Relaxed structures: Fm-3m Ag(111) on Pnma ThS2(001)

9 cells of Ag(111) on 2 of ThS2(001), with [1-10] along [1-10]; the film is strained by −1.0% and −3.1% in the plane and +1.8% along its normal. The learned potential PET-MAD placed the film on the substrate, for up to three pairs of terminations. DFT then relaxed up to 6 Å on each side of the interface, with the rest of the substrate held and the rest of the film rigid, and the same atoms of each slab alone.

The interface (Ag45S48Th24), relaxed in r2SCAN+rVV10:
117
Lattice="4.2853 7.2693 0 -4.2853 7.2693 0 0 0 50.4" pbc="T T F"
S 1.069 3.367 7.088
S 1.069 10.636 7.088
S -1.075 6.24 7.81
S 3.211 6.24 7.81
Th -1.076 1.849 7.936
Th -1.076 9.118 7.936
S -3.215 8.184 9.395
S 1.07 8.184 9.395
Th 1.063 5.428 9.488
Th 1.063 12.698 9.488
S -1.074 3.477 10.138
S -1.074 10.746 10.138
S -1.072 7.063 11.574
S 3.213 7.063 11.574
Th -3.214 9.051 12.021
Th 1.071 9.051 12.021
S 1.071 4.651 12.352
S 1.071 11.92 12.352
S -1.071 2.619 13.559
S -1.071 9.888 13.559
Th -1.071 5.446 13.977
Th -1.071 12.715 13.977
S -3.214 7.479 14.383
S 1.071 7.479 14.383
S 1.071 3.844 15.84
S 1.071 11.113 15.84
Th -1.071 9.081 16.246
Th 3.214 9.081 16.246
S -1.071 6.253 16.664
S 3.214 6.253 16.664
S -3.214 8.285 17.871
S 1.071 8.285 17.871
Th -3.214 5.458 18.29
Th 1.071 5.458 18.29
S -1.071 3.425 18.695
S -1.071 10.695 18.695
S -1.071 7.06 20.152
S 3.214 7.06 20.152
Th 1.071 1.823 20.558
Th 1.071 9.092 20.558
S 1.071 4.651 20.976
S 1.071 11.92 20.976
S -1.071 2.619 22.183
S -1.071 9.888 22.183
Th -1.071 5.446 22.601
Th -1.071 12.715 22.601
S -3.214 7.479 23.008
S 1.071 7.479 23.008
S 1.071 3.844 24.464
S 1.071 11.113 24.464
Th -1.071 9.081 24.87
Th 3.214 9.081 24.87
S -1.071 6.253 25.288
S 3.214 6.253 25.288
S -3.214 8.285 26.496
S 1.071 8.285 26.496
Th 1.073 5.447 26.863
Th 1.07 12.714 26.861
S -1.071 3.429 27.319
S -1.071 10.683 27.304
S -1.067 7.096 28.704
S 3.211 7.111 28.736
Th -3.203 9.094 29.258
Th 1.063 9.095 29.258
S 1.114 4.59 29.518
S 1.032 11.859 29.515
S -1.07 2.602 30.979
Th -1.07 5.426 30.959
S -1.07 9.906 31.045
Th 3.216 5.49 31.065
S -3.171 7.231 31.536
S 1.032 7.231 31.559
Ag -0.964 3.24 33.716
Ag 1.911 3.248 33.762
Ag -0.96 8.079 33.839
Ag 0.457 10.524 33.788
Ag 0.461 0.82 33.88
Ag -2.396 5.638 33.918
Ag 0.472 5.629 33.884
Ag 1.905 8.089 33.87
Ag 3.323 5.644 34.102
Ag 0.467 4.019 36.222
Ag -2.381 8.884 36.214
Ag 0.463 8.885 36.219
Ag 3.324 8.88 36.193
Ag 1.9 11.288 36.236
Ag -3.802 6.471 36.326
Ag -0.958 6.465 36.254
Ag 1.88 6.472 36.318
Ag -0.961 11.276 36.3
Ag 0.469 2.435 38.624
Ag -0.96 4.858 38.624
Ag 1.897 4.858 38.624
Ag -2.388 7.281 38.624
Ag 0.469 7.281 38.624
Ag 3.325 7.281 38.624
Ag -0.96 9.704 38.624
Ag 1.897 9.704 38.624
Ag 0.468 12.127 38.624
Ag 0.469 0.808 41.015
Ag -0.959 3.231 41.015
Ag 1.898 3.231 41.015
Ag -2.388 5.654 41.015
Ag 0.469 5.654 41.015
Ag 3.326 5.654 41.015
Ag -0.959 8.077 41.015
Ag 1.898 8.077 41.015
Ag 0.469 10.501 41.015
Ag 0.468 4.037 43.419
Ag -0.96 6.46 43.419
Ag 1.897 6.46 43.419
Ag -2.389 8.883 43.419
Ag 0.468 8.883 43.419
Ag 3.325 8.883 43.419
Ag -0.96 11.306 43.419
Ag 1.897 11.306 43.419
Ag 0.468 13.729 43.419

The strained slab of Fm-3m Ag(111) alone (Ag45), relaxed in r2SCAN+rVV10:
45
Lattice="4.2853 7.2693 0 -4.2853 7.2693 0 0 0 23.04" pbc="T T F"
Ag 0.478 0.905 6.723
Ag -0.952 3.327 6.724
Ag 1.906 3.326 6.728
Ag -2.38 5.751 6.726
Ag 0.476 5.751 6.727
Ag 3.333 5.752 6.728
Ag -0.952 8.172 6.728
Ag 1.903 8.174 6.723
Ag 0.475 10.595 6.727
Ag -0.952 1.689 9.136
Ag -2.379 4.112 9.134
Ag 0.477 4.111 9.135
Ag -3.808 6.535 9.136
Ag -0.951 6.535 9.137
Ag 1.906 6.535 9.137
Ag -2.38 8.958 9.136
Ag 0.477 8.959 9.136
Ag -0.951 11.383 9.134
Ag 0.476 2.471 11.522
Ag -0.952 4.894 11.522
Ag 1.905 4.894 11.522
Ag -2.381 7.317 11.522
Ag 0.476 7.317 11.522
Ag 3.333 7.317 11.522
Ag -0.952 9.74 11.522
Ag 1.905 9.74 11.522
Ag 0.476 12.163 11.522
Ag 0.477 0.844 13.912
Ag -0.952 3.267 13.912
Ag 1.905 3.267 13.912
Ag -2.38 5.691 13.912
Ag 0.477 5.691 13.912
Ag 3.334 5.691 13.912
Ag -0.952 8.114 13.912
Ag 1.905 8.114 13.912
Ag 0.477 10.537 13.912
Ag -0.953 1.65 16.317
Ag -2.381 4.073 16.317
Ag 0.476 4.073 16.317
Ag -3.809 6.496 16.317
Ag -0.953 6.496 16.317
Ag 1.904 6.496 16.317
Ag -2.381 8.919 16.317
Ag 0.476 8.919 16.317
Ag -0.952 11.342 16.317
